Relaxed structures from a DFT study of a free-standing (011) film of 8 cation layers cut from monoclinic (P21/c) Hf0.5Zr0.5O2; Hf and Zr in alternate planes, in-plane lattice relaxed, with areas as cut, bare

They can include metastable forms, forms that only their symmetry keeps from distorting, and reference structures, such as a clean host or a free molecule. Many lattices were held, and may come from another functional. Learned potentials proposed many of the starting structures, and made any amorphous part.

A film (8 Hf, 32 O and 8 Zr atoms), relaxed in r2SCAN+rVV10 with the lattice free:
48
Lattice="5.1661 -0.0013 0 0.8498 7.2551 0 0 0 27.4" pbc="T T F"
O 3.463 0.079 7.004
O 0.847 2.71 7.122
O 1.647 6.226 7.278
Zr 2.156 4.227 7.543
Hf 1.787 0.846 7.642
O 4.094 4.682 7.98
O 2.983 2.429 8.331
Zr 5.095 6.428 8.599
O 0.186 1.007 9.088
Hf 4.736 2.996 9.108
O 1.149 4.51 9.236
O 3.331 7.187 9.386
O 3.574 3.719 10.659
O 5.798 6.375 10.865
Zr 1.342 0.611 10.973
O 0.706 2.66 10.978
Hf 1.785 4.56 11.295
O 3.153 1.18 11.805
O 2.936 6.103 11.95
Zr 4.278 2.762 12.489
O 5.37 4.66 12.771
Hf 4.722 6.682 12.763
O 0.28 0.913 12.901
O 2.489 3.598 13.047
O 2.704 0.091 14.349
O 4.94 2.782 14.554
O 5.862 6.314 14.647
Zr 1.35 4.275 14.662
Hf 0.933 0.942 14.945
O 3.162 4.819 15.459
O 2.088 2.494 15.62
Zr 4.273 6.4 16.121
O 4.513 1.07 16.444
Hf 3.875 3.092 16.467
O 5.443 4.567 16.589
O 2.464 7.217 16.732
O 2.729 3.792 18.029
O 4.929 6.432 18.189
Zr 0.488 0.726 18.325
O 5.031 2.724 18.34
Hf 0.969 4.543 18.786
O 2.269 1.252 19.047
O 1.991 6.246 19.433
Zr 3.432 2.877 19.827
Hf 3.917 6.725 19.849
O 4.452 4.764 20.146
O 4.361 0.967 20.327
O 1.736 3.596 20.396
